Relaxed structures: P63/mmc V2AlC(0001) on P-3m1 La2O3(0001)

7 cells of V2AlC(0001) on 4 of La2O3(0001), with [1-540] along [11-20]; the film is strained by +3.0% and +3.0% in the plane and −1.9% along its normal. The learned potential PET-MAD placed the film on the substrate, for up to three pairs of terminations. DFT then relaxed up to 6 Å on each side of the interface, with the rest of the substrate held and the rest of the film rigid, and the same atoms of each slab alone.

The strained slab of P63/mmc V2AlC(0001) alone (14 Al, 14 C and 28 V atoms), relaxed in r2SCAN+rVV10:
56
Lattice="7.8482 0 0 -3.9241 6.7967 0 0 0 24" pbc="T T F"
V 4.489 0.646 6.633
V -0.556 1.617 6.633
V 2.246 2.588 6.633
V 5.049 3.559 6.633
V 0.004 4.53 6.633
V 2.807 5.501 6.633
V -2.238 6.472 6.633
C 6.172 0.322 7.625
C 1.126 1.293 7.625
C 3.929 2.264 7.625
C -1.116 3.235 7.625
C 1.687 4.206 7.625
C 4.49 5.177 7.625
C -0.555 6.147 7.625
V 2.809 0.969 8.744
V 5.612 1.94 8.744
V 0.567 2.911 8.744
V 3.37 3.881 8.744
V -1.675 4.853 8.744
V 1.128 5.823 8.744
V -3.918 6.794 8.744
Al 4.491 0.646 10.878
Al -0.554 1.617 10.878
Al 2.249 2.588 10.878
Al 5.052 3.559 10.878
Al 0.006 4.53 10.878
Al 2.809 5.501 10.878
Al -2.236 6.472 10.878
V 0.005 0 13.007
V 2.808 0.971 13.007
V 5.611 1.941 13.007
V 0.566 2.912 13.007
V 3.369 3.883 13.007
V -1.677 4.854 13.007
V 1.126 5.825 13.007
C 6.172 0.324 14.098
C 1.127 1.295 14.098
C 3.93 2.266 14.098
C -1.115 3.237 14.098
C 1.688 4.208 14.098
C 4.49 5.179 14.098
C -0.555 6.15 14.098
V 4.492 0.646 15.185
V -0.553 1.617 15.185
V 2.25 2.587 15.185
V 5.053 3.558 15.185
V 0.007 4.529 15.185
V 2.81 5.5 15.185
V -2.235 6.471 15.185
Al 0.015 0.002 17.361
Al 2.818 0.973 17.361
Al 5.62 1.944 17.361
Al 0.575 2.915 17.361
Al 3.378 3.886 17.361
Al -1.667 4.857 17.361
Al 1.136 5.828 17.361

The interface (14 Al, 14 C, 24 La, 36 O and 28 V atoms), relaxed in r2SCAN+rVV10:
116
Lattice="7.8482 0 0 -3.9241 6.7967 0 0 0 43.2" pbc="T T F"
O -0.001 2.262 6.893
O 3.923 2.262 6.893
O -1.963 5.66 6.893
O 1.961 5.66 6.893
La 1.959 1.127 7.521
La 5.883 1.127 7.521
La -0.003 4.525 7.521
La 3.921 4.525 7.521
O 0.003 0.007 9.056
O 3.927 0.007 9.056
O -1.959 3.405 9.056
O 1.965 3.405 9.056
La -0.003 2.263 10.55
La 3.921 2.263 10.55
La -1.965 5.662 10.55
La 1.959 5.662 10.55
O 1.964 1.134 11.223
O 5.888 1.134 11.223
O 0.002 4.532 11.223
O 3.926 4.532 11.223
O 0 2.266 12.989
O 3.924 2.266 12.989
O -1.962 5.664 12.989
O 1.962 5.664 12.989
La 1.962 1.133 13.647
La 5.886 1.133 13.647
La 0 4.531 13.647
La 3.924 4.531 13.647
O 0 0 15.138
O 3.924 0 15.138
O -1.962 3.398 15.138
O 1.962 3.398 15.138
La 0 2.266 16.628
La 3.924 2.266 16.628
La -1.962 5.664 16.628
La 1.962 5.664 16.628
O 1.962 1.133 17.287
O 5.886 1.133 17.287
O 0 4.531 17.287
O 3.924 4.531 17.287
O 1.962 5.663 18.965
O 3.906 2.245 19.156
O 0.026 2.259 19.154
O -1.97 5.691 19.155
La 1.962 1.134 19.76
La 5.898 1.078 19.754
La 3.873 4.548 19.754
La 0.04 4.566 19.754
O -1.958 3.403 21.322
O 1.89 3.795 21.333
O 3.614 6.535 21.333
O 0.386 6.658 21.335
O 1.965 1.128 22.184
La 3.964 2.169 22.713
La 0.063 2.343 22.711
La -2.058 5.67 22.709
La 1.965 5.662 22.849
O 6.049 1.415 23.765
O 4.092 4.248 23.764
O -0.322 4.525 23.766
Al 6.329 1.59 25.555
Al 4.102 3.921 25.554
Al -0.613 4.679 25.555
Al 3.512 0.774 25.68
Al 1.498 2.643 25.678
Al -3.039 6.765 25.68
Al 1.964 5.664 25.943
V 4.754 2.102 27.711
V -0.274 3.059 27.711
V -2.514 5.024 27.711
V 7.019 0.177 27.812
V 1.963 1.129 27.841
V 2.533 4.024 27.81
V 0.261 5.983 27.813
C -1.96 3.395 28.798
C 5.321 0.495 28.857
C 0.28 1.472 28.877
C 3.103 2.417 28.877
C 0.835 4.353 28.857
C 3.66 5.336 28.855
C -1.414 6.297 28.878
V 6.444 1.795 29.935
V 4.225 3.714 29.934
V -0.852 4.676 29.935
V 3.658 0.808 29.961
V 1.397 2.756 29.961
V 1.966 5.66 29.953
V -3.084 6.62 29.96
Al 7.009 0.158 32.063
Al 1.964 1.129 32.063
Al 4.767 2.1 32.063
Al -0.278 3.071 32.063
Al 2.525 4.042 32.063
Al -2.521 5.013 32.063
Al 0.282 5.984 32.063
V 3.646 0.807 34.203
V 6.449 1.778 34.203
V 1.404 2.749 34.203
V 4.207 3.72 34.203
V -0.838 4.691 34.203
V 1.964 5.662 34.203
V -3.081 6.633 34.203
C 5.325 0.483 35.295
C 0.28 1.454 35.295
C 3.083 2.425 35.295
C 5.886 3.396 35.295
C 0.841 4.367 35.295
C 3.643 5.338 35.295
C -1.402 6.309 35.295
V 7.006 0.158 36.302
V 1.961 1.129 36.302
V 4.763 2.1 36.302
V -0.282 3.071 36.302
V 2.521 4.042 36.302
V -2.524 5.013 36.302
V 0.279 5.984 36.302

The strained slab of P63/mmc V2AlC(0001) alone (14 Al, 14 C and 28 V atoms), relaxed in r2SCAN+rVV10:
56
Lattice="7.8482 0 0 -3.9241 6.7967 0 0 0 24" pbc="T T F"
Al 3.649 0.798 6.725
Al 6.452 1.769 6.725
Al 1.406 2.74 6.725
Al 4.209 3.711 6.725
Al -0.836 4.682 6.725
Al 1.967 5.653 6.725
Al -3.078 6.624 6.725
V 7.009 0.151 8.832
V 1.964 1.122 8.832
V 4.767 2.093 8.832
V -0.278 3.064 8.832
V 2.525 4.035 8.832
V -2.521 5.006 8.832
V 0.282 5.977 8.832
C 5.329 0.475 9.922
C 0.283 1.446 9.922
C 3.086 2.417 9.922
C 5.889 3.388 9.922
C 0.844 4.359 9.922
C 3.647 5.33 9.922
C -1.398 6.301 9.922
V 3.648 0.798 11.011
V 6.451 1.769 11.011
V 1.405 2.74 11.011
V 4.208 3.711 11.011
V -0.837 4.682 11.011
V 1.966 5.653 11.011
V -3.079 6.624 11.011
Al 7.01 0.152 13.121
Al 1.965 1.123 13.121
Al 4.768 2.094 13.121
Al -0.277 3.065 13.121
Al 2.525 4.036 13.121
Al -2.52 5.007 13.121
Al 0.283 5.978 13.121
V 3.647 0.8 15.261
V 6.45 1.771 15.261
V 1.405 2.742 15.261
V 4.208 3.713 15.261
V -0.837 4.684 15.261
V 1.965 5.655 15.261
V -3.08 6.626 15.261
C 5.326 0.476 16.353
C 0.281 1.447 16.353
C 3.084 2.418 16.353
C 5.887 3.389 16.353
C 0.842 4.36 16.353
C 3.644 5.331 16.353
C -1.401 6.302 16.353
V 7.007 0.151 17.36
V 1.961 1.122 17.36
V 4.764 2.093 17.36
V -0.281 3.064 17.36
V 2.522 4.035 17.36
V -2.523 5.006 17.36
V 0.28 5.977 17.36
